KTlS5 (Cm)

KTlS5 was derived from RbTlS5 (Cm; itself a constructed crystal) by replacing Rb by K.

We optimised the atoms and lattice with plane-wave r2SCAN in our DFT code, keeping the symmetry. We then ran the hybrid HSE06 (VASP) on the result. For comparison we relaxed it with PBEsol (our DFT code).

Computing times, on virtual CPUs of a shared AMD EPYC server
Method | k-points | One run
r2SCAN (our DFT code) | 4×4×6 | 50 s on 1 CPU
PBEsol (our DFT code) | 4×4×6 | 20 s on 1 CPU
SCAN (GPAW) | 4×4×6 | not given
HSE06 (VASP) | 2×2×3 | not given
DD-PBE0 (our DFT code) | 2×2×3 | 25 s on 1 CPU
One run is the wall time to compute the 7-atom cell from scratch, at fixed geometry with those k-points, plus any analysis of its bands, orbitals and charges, which differs between methods. One run of DD-PBE0 (our DFT code) leaves out the run for its permittivity.

Spin-orbit coupling is left out of the properties listed below, though the crystal holds Tl. The formation energy's elemental references include the S8 molecule.

Property | r2SCAN | HSE06 | PBEsol
Band gap (eV) | 1.62 | 2.33 | 1.22
Formation energy (eV/atom) | −0.471 | n/a | −0.382
Volume per atom (Å³) | 28.01 | n/a | 25.84
Mean static permittivity | 9.4 | n/a | 11.2
Bulk modulus (GPa) | n/a | n/a | 12
Harmonic-mean electron mass (m_e) | 0.805 | n/a | 0.717

In r2SCAN the gap is indirect; the valence edge is mainly S p. HLE16 in the program VASP disagrees on the harmonic-mean electron mass, giving 1.205 m_e. The machine-learned potential MACE-MPA-0 disagrees on the volume per atom, giving 30.71 Å³.

At 0 K, r2SCAN finds no imaginary vibration at the zone centre, though the machine-learned potential MACE-MPA-0 finds a vibration that is very soft or unstable.

data_KTlS5
_symmetry_space_group_name_H-M 'Cm'
_symmetry_Int_Tables_number 8
_cell_length_a 10.608
_cell_length_b 8.72
_cell_length_c 4.387
_cell_angle_alpha 90
_cell_angle_beta 104.86
_cell_angle_gamma 90
loop_
_atom_site_label
_atom_site_fract_x
_atom_site_fract_y
_atom_site_fract_z
S1 0.7157 0 0.2212
S2 0.0292 0.266 0.5186
S3 0.2171 0.3051 0.4935
K1 0.9983 0 0.0032
Tl1 0.4138 0 0.8848